Relaxed structures: P4/mbm Hf3Ge2(100) on Fm-3m Cu(100)

1 cell of Hf3Ge2(100) on 4 of Cu(100), with [001] along [001]; the film is strained by +0.7% and −3.1% in the plane and +1.2% along its normal. The learned potential PET-MAD placed the film on the substrate, for up to three pairs of terminations. DFT then relaxed up to 6 Å on each side of the interface, with the rest of the substrate held and the rest of the film rigid, and the same atoms of each slab alone.

The strained slab of P4/mbm Hf3Ge2(100) alone (8 Ge and 12 Hf atoms), relaxed in r2SCAN+rVV10:
20
Lattice="2.5239 2.5239 0 -5.0479 5.0479 0 0 0 26.88" pbc="T T F"
Hf -4.399 4.404 6.823
Ge -1.244 1.25 7.529
Hf -1.45 3.98 7.88
Hf 1.047 1.483 9.034
Ge -3.729 3.734 9.332
Hf -1.873 1.88 10.271
Ge -0.009 0.015 11.203
Hf -2.27 4.799 11.466
Hf 0.249 2.282 12.657
Ge -2.525 2.53 12.901
Hf -4.379 4.385 13.851
Ge -1.186 1.194 14.804
Hf -1.437 3.968 15.047
Hf 1.094 1.437 16.264
Ge -3.71 3.716 16.501
Hf -1.852 1.857 17.391
Ge -5.039 5.044 18.459
Hf -2.237 4.765 18.643
Hf 0.134 2.396 19.654
Ge -2.485 2.489 20.071

The interface (28 Cu, 8 Ge and 12 Hf atoms), relaxed in r2SCAN+rVV10:
48
Lattice="2.5239 2.5239 0 -5.0479 5.0479 0 0 0 38.4" pbc="T T F"
Cu 0 2.523 6.506
Cu -2.524 5.047 6.506
Cu 0 5.047 6.506
Cu -2.524 7.571 6.506
Cu 1.261 1.261 8.224
Cu -1.263 3.784 8.224
Cu 1.261 3.784 8.224
Cu -1.263 6.308 8.224
Cu 0.001 0.001 10.002
Cu -2.523 2.525 10.002
Cu 0.001 2.525 10.002
Cu -2.523 5.049 10.002
Cu -1.262 1.262 11.756
Cu 1.262 1.262 11.756
Cu -3.786 3.786 11.756
Cu -1.262 3.786 11.756
Cu -2.515 2.515 13.525
Cu 0.001 2.523 13.517
Cu -5.047 5.047 13.515
Cu -2.516 5.04 13.524
Cu -1.266 1.267 15.31
Cu 1.248 1.277 15.264
Cu -3.76 3.761 15.272
Cu -1.231 3.756 15.319
Cu -0.025 0.026 16.978
Cu -2.564 5.089 16.98
Cu -2.449 2.45 17.102
Cu 0.113 2.412 17.326
Ge -1.331 3.856 18.737
Hf -4.029 4.031 19.12
Hf -1.493 1.495 20.044
Ge 1.252 1.274 20.471
Hf -1.916 4.442 21.387
Ge -0.048 2.575 22.263
Hf -4.849 4.851 22.605
Hf -2.304 2.306 23.731
Ge -2.57 5.095 24.002
Hf 0.624 1.903 24.952
Ge -1.232 3.759 25.905
Hf -4.006 4.01 26.149
Hf -1.478 1.481 27.334
Ge -3.755 6.282 27.585
Hf -1.905 4.427 28.526
Ge -0.059 2.584 29.47
Hf -2.321 7.369 29.747
Hf -2.339 2.339 30.932
Ge -2.545 5.067 31.225
Hf 0.63 1.894 31.992

The strained slab of P4/mbm Hf3Ge2(100) alone (8 Ge and 12 Hf atoms), relaxed in r2SCAN+rVV10:
20
Lattice="2.5239 2.5239 0 -5.0479 5.0479 0 0 0 26.88" pbc="T T F"
Ge -1.226 3.755 6.752
Hf -3.826 3.831 7.249
Hf -1.496 1.501 8.215
Ge -3.731 6.26 8.413
Hf -1.859 4.388 9.493
Ge 0.003 2.527 10.368
Hf -4.799 4.804 10.626
Hf -2.256 2.262 11.836
Ge -2.532 5.061 12.079
Hf 0.662 1.868 13.029
Ge -1.194 3.725 13.982
Hf -3.969 3.975 14.225
Hf -1.44 1.446 15.411
Ge -3.717 6.247 15.662
Hf -1.867 4.393 16.603
Ge -0.021 2.55 17.547
Hf -4.807 4.81 17.824
Hf -2.301 2.305 19.009
Ge -2.507 5.033 19.302
Hf 0.668 1.859 20.069
